Relaxed crystal structures

SrLa3SbSe4 (P4/mmm), relaxed in r2SCAN:
{"group": "P4/mmm", "cell": {"a": 4.305, "c": 15.599}, "sites": [["Sr", "1a", 0, 0, 0], ["La", "1b", 0, 0, 0.5], ["La", "2h", 0.5, 0.5, 0.2093], ["Sb", "1c", 0.5, 0.5, 0], ["Se", "2g", 0, 0, 0.2089], ["Se", "2h", 0.5, 0.5, 0.3993]]}

SrLa3SbSe4 (Cm), relaxed in r2SCAN:
{"group": "Cm", "cell": {"a": 15.072, "b": 4.45, "c": 11.064, "beta": 121.61}, "sites": [["Sr", "2a", 0.1, 0.5, 0.39], ["La", "2a", 0.2199, 0, 0.8146], ["La", "2a", 0.912, 0.5, 0.6247], ["La", "2a", 0.7913, 0, 0.2032], ["Sb", "2a", 0.0032, 0, 0.5129], ["Se", "2a", 0.1245, 0.5, 0.8918], ["Se", "2a", 0.2161, 0, 0.3229], ["Se", "2a", 0.8814, 0.5, 0.1202], ["Se", "2a", 0.8059, 0, 0.7035]]}

SrLa3SbSe4 (R3), relaxed in r2SCAN:
{"group": "R3", "cell": {"a": 13.082, "c": 16.128}, "sites": [["La", "9b", 0.1715, -0.0523, 0.212], ["La", "9b", 0.1729, 0.2246, 0.9407], ["La", "9b", 0.1689, -0.0396, 0.6994], ["Sr", "9b", 0.1618, 0.2004, 0.4512], ["Sb", "9b", -0.1925, 0.0614, 0.1246], ["Se", "9b", -0.2158, 0.0627, 0.6405], ["Se", "9b", 0.2814, 0.0711, 0.8851], ["Se", "9b", 0.2877, 0.0653, 0.3841], ["Se", "3a", 0, 0, 0.3074], ["Se", "3a", 0, 0, 0.577], ["Se", "3a", 0, 0, 0.8225]]}

SrLa3SbSe4 (Pnma), relaxed in r2SCAN:
{"group": "Pnma", "cell": {"a": 22.381, "b": 4.395, "c": 11.253}, "sites": [["La", "4c", 0.2154, 0.75, 0.6638], ["La", "4c", 0.1081, 0.75, -0.006], ["Sr", "4c", 0.9722, 0.75, 0.3228], ["La", "4c", 0.1294, 0.25, 0.3522], ["Se", "4c", 0.2447, 0.25, 0.4696], ["Se", "4c", 0.1447, 0.25, 0.8044], ["Sb", "4c", 0.0316, 0.25, 0.1425], ["Se", "4c", 0.9157, 0.25, 0.4841], ["Se", "4c", 0.1867, 0.75, 0.2203]]}

SrLa3SbSe4 (Pnma), relaxed in r2SCAN:
{"group": "Pnma", "cell": {"a": 22.613, "b": 4.458, "c": 11.219}, "sites": [["Sr", "4c", 0.2179, 0.75, 0.6706], ["La", "4c", 0.1126, 0.75, -0.0041], ["La", "4c", 0.9737, 0.75, 0.3147], ["La", "4c", 0.1344, 0.25, 0.3628], ["Se", "4c", 0.2481, 0.25, 0.4693], ["Se", "4c", 0.1377, 0.25, 0.8125], ["Sb", "4c", 0.0306, 0.25, 0.1478], ["Se", "4c", 0.9243, 0.25, 0.4821], ["Se", "4c", 0.1805, 0.75, 0.226]]}

SrLa3SbSe4 (P2/m), relaxed in r2SCAN:
{"group": "P2/m", "cell": {"a": 7.678, "b": 4.474, "c": 18.226, "beta": 97.06}, "sites": [["Sb", "1a", 0, 0, 0], ["Sb", "1e", 0.5, 0.5, 0], ["La", "2m", 0.6944, 0, 0.113], ["La", "2n", 0.1998, 0.5, 0.1075], ["Se", "2m", 0.381, 0, 0.1947], ["Se", "2n", 0.9004, 0.5, 0.2018], ["Sr", "2m", 0.0987, 0, 0.3046], ["Se", "2m", 0.8098, 0, 0.4133], ["Se", "2n", 0.3025, 0.5, 0.4072], ["La", "1g", 0.5, 0, 0.5], ["La", "1f", 0, 0.5, 0.5]]}

SrLa3SbSe4 (C2/m), relaxed in r2SCAN:
{"group": "C2/m", "cell": {"a": 14.686, "b": 4.337, "c": 18.075, "beta": 92.15}, "sites": [["La", "2a", 0, 0, 0], ["La", "4i", 0.2686, 0, 0.1254], ["La", "4i", 0.0407, 0, 0.2823], ["Sr", "4i", 0.7795, 0, 0.3824], ["La", "2d", 0, 0.5, 0.5], ["Se", "4i", 0.6466, 0, 0.0302], ["Se", "4i", 0.9108, 0, 0.1446], ["Se", "4i", 0.6713, 0, 0.2276], ["Se", "4i", 0.417, 0, 0.3363], ["Sb", "4i", 0.1356, 0, 0.4416]]}

SrLa3SbSe4 (P4/nmm), relaxed in r2SCAN:
{"group": "P4/nmm", "origin": 2, "cell": {"a": 4.332, "c": 28.019}, "sites": [["Sb", "2a", 0.75, 0.25, 0], ["La", "2c", 0.25, 0.25, 0.0917], ["Se", "2c", 0.25, 0.25, 0.2216], ["Sr", "2c", 0.25, 0.25, 0.3351], ["Se", "2c", 0.25, 0.25, 0.4439], ["La", "2c", 0.25, 0.25, 0.553], ["Se", "2c", 0.25, 0.25, 0.6655], ["La", "2c", 0.25, 0.25, 0.7757], ["Se", "2c", 0.25, 0.25, 0.8802]]}

SrLa3SbSe4 (P-1), relaxed in r2SCAN:
{"group": "P-1", "cell": {"a": 7.668, "b": 8.979, "c": 9.925, "alpha": 102.77, "beta": 82.74, "gamma": 72.37}, "sites": [["La", "1a", 0, 0, 0], ["La", "1c", 0, 0.5, 0], ["Sr", "2i", 0.4038, 0.1889, 0.212], ["La", "2i", 0.6084, 0.2771, 0.7822], ["La", "2i", 0.8086, 0.3933, 0.406], ["Se", "2i", 0.0981, 0.0519, 0.2845], ["Se", "2i", 0.2983, 0.1617, 0.9109], ["Se", "2i", 0.5027, 0.2818, 0.5079], ["Sb", "2i", 0.6968, 0.3565, 0.0989], ["Se", "2i", 0.8951, 0.4576, 0.7005]]}

SrLa3SbSe4 (Cmc21), relaxed in r2SCAN:
{"group": "Cmc2_1", "cell": {"a": 4.395, "b": 14.736, "c": 18.164}, "sites": [["La", "4a", 0, -0.0168, 0], ["La", "4a", 0, 0.2614, 0.1207], ["La", "4a", 0, 0.2832, 0.3943], ["Sr", "4a", 0, 0.5235, 0.2391], ["Se", "4a", 0, 0.1678, 0.2631], ["Sb", "4a", 0, 0.3783, 0.5584], ["Se", "4a", 0, 0.3451, 0.9596], ["Se", "4a", 0, 0.1028, 0.6504], ["Se", "4a", 0, 0.0861, 0.8553]]}

SrLa3SbSe4 (P21/m), relaxed in r2SCAN:
{"group": "P2_1/m", "cell": {"a": 7.96, "b": 4.403, "c": 63.031, "beta": 88.31}, "sites": [["La", "2e", 0.7322, 0.75, 0.0113], ["La", "2e", 0.1293, 0.25, 0.0535], ["La", "2e", 0.6241, 0.25, 0.0766], ["La", "2e", 0.2079, 0.75, 0.1189], ["La", "2e", 0.7284, 0.25, 0.1414], ["La", "2e", 0.3167, 0.75, 0.1844], ["La", "2e", 0.8283, 0.75, 0.2047], ["La", "2e", 0.1709, 0.25, 0.2556], ["La", "2e", 0.6529, 0.75, 0.2663], ["La", "2e", 0.8143, 0.25, 0.3235], ["La", "2e", 0.3011, 0.75, 0.3245], ["La", "2e", 0.451, 0.25, 0.3845], ["Sr", "2e", 0.9491, 0.75, 0.3864], ["Sr", "2e", 0.1, 0.25, 0.4429], ["Sr", "2e", 0.6007, 0.75, 0.4433], ["Sr", "2e", 0.7503, 0.25, 0.4999], ["Sb", "2e", 0.4727, 0.25, 0.2945], ["Sb", "2e", -0.0008, 0.75, 0.2913], ["Sb", "2e", 0.1316, 0.25, 0.3553], ["Sb", "2e", 0.628, 0.75, 0.3547], ["Se", "2e", 0.1238, 0.75, 0.0174], ["Se", "2e", 0.5042, 0.25, 0.0285], ["Se", "2e", 0.8374, 0.75, 0.0574], ["Se", "2e", 0.3339, 0.75, 0.0727], ["Se", "2e", 0.9865, 0.25, 0.1018], ["Se", "2e", 0.6012, 0.75, 0.1128], ["Se", "2e", 0.3367, 0.25, 0.1478], ["Se", "2e", 0.9522, 0.75, 0.1582], ["Se", "2e", 0.606, 0.25, 0.1882], ["Se", "2e", 0.1072, 0.25, 0.2035], ["Se", "2e", 0.3816, 0.75, 0.2348], ["Se", "2e", 0.807, 0.25, 0.2406], ["Se", "2e", 0.7687, 0.25, 0.4151], ["Se", "2e", 0.2832, 0.75, 0.4143], ["Se", "2e", 0.4232, 0.25, 0.4717], ["Se", "2e", 0.9273, 0.75, 0.4714]]}

SrLa3SbSe4 (Pnma), relaxed in r2SCAN:
{"group": "Pnma", "cell": {"a": 7.976, "b": 4.429, "c": 33.141}, "sites": [["La", "4c", 0.2882, 0.75, 0.2286], ["Sr", "4c", 0.6985, 0.25, 0.1486], ["La", "4c", 0.1414, 0.75, 0.1098], ["La", "4c", 0.2569, 0.25, -0.0042], ["Se", "4c", 0.5748, 0.25, 0.2371], ["Se", "4c", 0.9163, 0.75, 0.181], ["Se", "4c", 0.3112, 0.25, 0.1554], ["Se", "4c", 0.4118, 0.75, 0.0465], ["Sb", "4c", 0.9301, 0.25, 0.0597]]}

SrLa3SbSe4 (Pnma), relaxed in r2SCAN:
{"group": "Pnma", "cell": {"a": 8.103, "b": 4.409, "c": 31.48}, "sites": [["La", "4c", 0.256, 0.75, 0.2335], ["La", "4c", 0.6029, 0.25, 0.1305], ["La", "4c", 0.0859, 0.75, 0.1083], ["Sr", "4c", 0.274, 0.25, 0.0035], ["Se", "4c", 0.5313, 0.25, 0.2354], ["Se", "4c", 0.8058, 0.75, 0.17], ["Se", "4c", 0.238, 0.25, 0.1601], ["Se", "4c", 0.4374, 0.75, 0.0666], ["Sb", "4c", 0.8969, 0.25, 0.057]]}

SrLa3SbSe4 (P4/nmm), relaxed in r2SCAN:
{"group": "P4/nmm", "origin": 2, "cell": {"a": 4.318, "c": 28.435}, "sites": [["Sb", "2a", 0.75, 0.25, 0], ["La", "2c", 0.25, 0.25, 0.0917], ["Se", "2c", 0.25, 0.25, 0.232], ["La", "2c", 0.25, 0.25, 0.3388], ["Se", "2c", 0.25, 0.25, 0.4454], ["La", "2c", 0.25, 0.25, 0.5523], ["Se", "2c", 0.25, 0.25, 0.6623], ["Sr", "2c", 0.25, 0.25, 0.7749], ["Se", "2c", 0.25, 0.25, 0.8806]]}

SrLa3SbSe4 (P21/m), relaxed in r2SCAN:
{"group": "P2_1/m", "cell": {"a": 8.012, "b": 4.402, "c": 31.649, "beta": 95.88}, "sites": [["La", "2e", 0.2698, 0.25, 0.022], ["La", "2e", 0.9054, 0.75, 0.1089], ["La", "2e", 0.4351, 0.75, 0.1485], ["La", "2e", 0.8358, 0.25, 0.2487], ["La", "2e", 0.3321, 0.75, 0.2719], ["La", "2e", 0.0314, 0.75, 0.3851], ["Sr", "2e", 0.5462, 0.25, 0.3836], ["Sr", "2e", 0.2568, 0.25, 0.4995], ["Sb", "2e", 0.1707, 0.25, 0.3274], ["Sb", "2e", 0.7091, 0.75, 0.3188], ["Se", "2e", 0.8866, 0.25, 0.0353], ["Se", "2e", 0.5118, 0.75, 0.0557], ["Se", "2e", 0.1978, 0.25, 0.1154], ["Se", "2e", 0.7146, 0.25, 0.1466], ["Se", "2e", 0.0324, 0.75, 0.2077], ["Se", "2e", 0.4553, 0.25, 0.2206], ["Se", "2e", 0.8986, 0.25, 0.4437], ["Se", "2e", 0.3935, 0.75, 0.4428]]}

SrLa3SbSe4 (R3), relaxed in r2SCAN+rVV10:
{"group": "R3", "cell": {"a": 12.988, "c": 16.158}, "sites": [["La", "9b", 0.1778, -0.044, 0.212], ["Sr", "9b", 0.1615, 0.2153, 0.9408], ["La", "9b", 0.1652, -0.048, 0.6998], ["La", "9b", 0.1698, 0.2072, 0.4482], ["Sb", "9b", -0.198, 0.0541, 0.1264], ["Se", "9b", -0.2075, 0.0681, 0.6383], ["Se", "9b", 0.2894, 0.0779, 0.8824], ["Se", "9b", 0.2802, 0.0593, 0.387], ["Se", "3a", 0, 0, 0.3161], ["Se", "3a", 0, 0, 0.5607], ["Se", "3a", 0, 0, 0.8095]]}

SrLa3SbSe4 (C2/c), relaxed in r2SCAN:
{"group": "C2/c", "cell": {"a": 31.379, "b": 8.241, "c": 8.309, "beta": 102.55}, "sites": [["Sr", "8f", 0.0254, 0.2489, 0.0206], ["La", "8f", 0.1219, 0.4056, 0.4429], ["La", "8f", 0.1245, 0.0899, 0.7616], ["La", "8f", 0.2244, 0.2746, 0.2004], ["Sb", "8f", 0.1994, 0.0871, 0.508], ["Se", "8f", 0.0575, 0.4048, 0.6991], ["Se", "8f", 0.058, 0.095, 0.3959], ["Se", "8f", 0.1254, 0.2552, 0.1043], ["Se", "8f", 0.1889, 0.399, 0.8126]]}

SrLa3SbSe4 (C2/c), relaxed in r2SCAN:
{"group": "C2/c", "cell": {"a": 31.812, "b": 8.451, "c": 8.405, "beta": 103.81}, "sites": [["Sr", "8f", 0.0254, 0.2415, 0.0247], ["La", "8f", 0.1155, 0.4215, 0.4401], ["La", "8f", 0.1246, 0.0917, 0.7796], ["La", "8f", 0.2325, 0.3047, 0.2241], ["Se", "8f", 0.218, 0.0263, 0.4624], ["Se", "8f", 0.0546, 0.3985, 0.6955], ["Se", "8f", 0.0598, 0.0987, 0.4073], ["Sb", "8f", 0.1318, 0.2435, 0.1263], ["Se", "8f", 0.1835, 0.3759, 0.7617]]}
